Relaxed structures: LaAl0.75Lu0.25O3/LaGaO3 on SrTiO3(001)

Each layer is strained to the substrate's lattice, and an alloy is one ordered cell. In a superlattice, the layers' middles were held while the interfaces relaxed.

Bulk LaAl0.75Lu0.25O3, strained in its (001) plane, started from a⁻a⁻c⁻ tilts (LaAl0.75Lu0.25O3), relaxed in r2SCAN:
{"group": "P-1", "cell": {"a": 5.524, "b": 5.524, "c": 7.808, "alpha": 90.04, "beta": 90.49, "gamma": 90.0}, "sites": [["Al", "1a", 0, 0, 0], ["Al", "1b", 0, 0, 0.5], ["Al", "1e", 0.5, 0.5, 0], ["La", "2i", 0.0055, 0.5005, 0.2395], ["La", "2i", 0.487, 0.0003, 0.7606], ["Lu", "1h", 0.5, 0.5, 0.5], ["O", "2i", 0.0144, 0.0578, 0.7565], ["O", "2i", 0.179, 0.7146, 0.5267], ["O", "2i", 0.2425, 0.2553, 0.0324], ["O", "2i", 0.2548, 0.7579, 0.9764], ["O", "2i", 0.2868, 0.1776, 0.4699], ["O", "2i", 0.4923, 0.4447, 0.7697]]}

A superlattice of the two layers (8 Al, 13 Ga, 24 La, 3 Lu and 72 O atoms), relaxed in r2SCAN:
120
Lattice="5.524 0 0 0 5.524 0 0.0119 0.1766 46.7195" pbc="T T T"
O 4.151 1.33 0.215
O 4.217 4.148 0.231
O 2.417 2.802 1.806
La 2.783 5.475 1.848
O 0.369 0.082 1.884
La 5.516 2.678 1.863
O 3.972 1.033 3.642
O 4.54 3.979 3.655
Al 0.012 0.029 3.9
Lu 2.766 2.79 3.904
O 0.996 1.607 4.145
O 1.571 4.555 4.152
La 2.766 0.085 5.943
La 0.009 2.888 5.934
O 5.193 5.508 5.905
O 3.082 2.831 6.009
O 1.409 1.407 7.563
O 1.348 4.185 7.609
Al 0.004 0.064 7.808
Al 2.766 2.826 7.808
O 4.185 1.468 8.008
O 4.123 4.245 8.054
O 2.457 2.818 9.607
La 2.765 0.043 9.676
O 0.33 0.145 9.709
La 0.005 2.766 9.681
O 3.957 1.086 11.489
O 4.549 4.035 11.485
Al 0.006 0.096 11.713
Lu 2.768 2.858 11.713
O 0.988 1.682 11.94
O 1.58 4.63 11.936
La 2.772 0.15 13.75
La 0.008 2.95 13.745
O 5.207 5.572 13.716
O 3.08 2.898 13.819
O 1.405 1.48 15.358
O 1.361 4.259 15.399
Al 0.015 0.127 15.607
Al 2.764 2.892 15.609
O 4.179 1.521 15.814
O 4.14 4.299 15.856
O 2.441 2.893 17.4
La 2.779 0.108 17.462
O 0.359 0.211 17.502
La 5.525 2.825 17.472
O 3.985 1.191 19.214
O 4.523 4.132 19.224
Al 5.524 0.174 19.476
Lu 2.773 2.94 19.498
O 1.014 1.73 19.759
O 1.546 4.675 19.772
O 5.126 0.093 21.472
La 2.733 0.298 21.538
La 0.029 3.094 21.52
O 3.149 2.878 21.595
O 1.245 1.688 23.157
O 1.504 4.45 23.161
Ga 5.517 0.182 23.434
Ga 2.765 2.935 23.486
O 4.019 1.42 23.763
O 4.27 4.198 23.76
O 0.397 0.229 25.387
La 5.496 2.821 25.39
O 2.377 2.985 25.394
La 2.795 5.585 25.399
O 4.029 1.434 27.037
O 4.272 4.193 27.035
Ga 0.01 0.176 27.317
Ga 2.77 2.938 27.327
O 1.269 1.682 27.611
O 1.513 4.444 27.611
O 5.149 0.125 29.252
La 2.745 0.293 29.254
O 3.159 2.888 29.255
La 0.039 3.055 29.253
O 1.261 1.693 30.894
O 1.525 4.455 30.894
Ga 0.012 0.177 31.183
Ga 2.774 2.939 31.183
O 4.023 1.422 31.472
O 4.287 4.184 31.472
O 0.396 0.228 33.125
La 5.505 2.819 33.125
O 2.39 2.99 33.125
La 2.804 5.581 33.125
O 4.023 1.422 34.779
O 4.287 4.184 34.779
Ga 0.012 0.177 35.067
Ga 2.774 2.939 35.067
O 1.261 1.693 35.356
O 1.525 4.455 35.356
La 2.743 0.296 37.009
O 3.158 2.887 37.009
La 0.042 3.058 37.009
O 5.152 5.649 37.009
O 1.257 1.695 38.663
O 1.529 4.457 38.665
Ga 2.774 2.936 38.95
Ga 0.011 0.174 38.954
O 4.018 1.415 39.24
O 4.291 4.177 39.241
O 0.392 0.227 40.897
La 5.505 2.812 40.897
O 2.392 2.984 40.891
La 2.801 5.577 40.895
O 4.018 1.413 42.56
O 4.287 4.178 42.555
Ga 2.769 2.929 42.825
Ga 0.011 0.167 42.854
O 1.263 1.685 43.119
O 1.521 4.445 43.115
La 2.757 0.252 44.769
O 3.147 2.916 44.759
La 0.042 3.019 44.778
O 5.172 5.664 44.801
O 1.34 1.565 46.404
O 1.397 4.393 46.418
Ga 2.781 2.952 46.65
Al 0.021 0.185 46.696
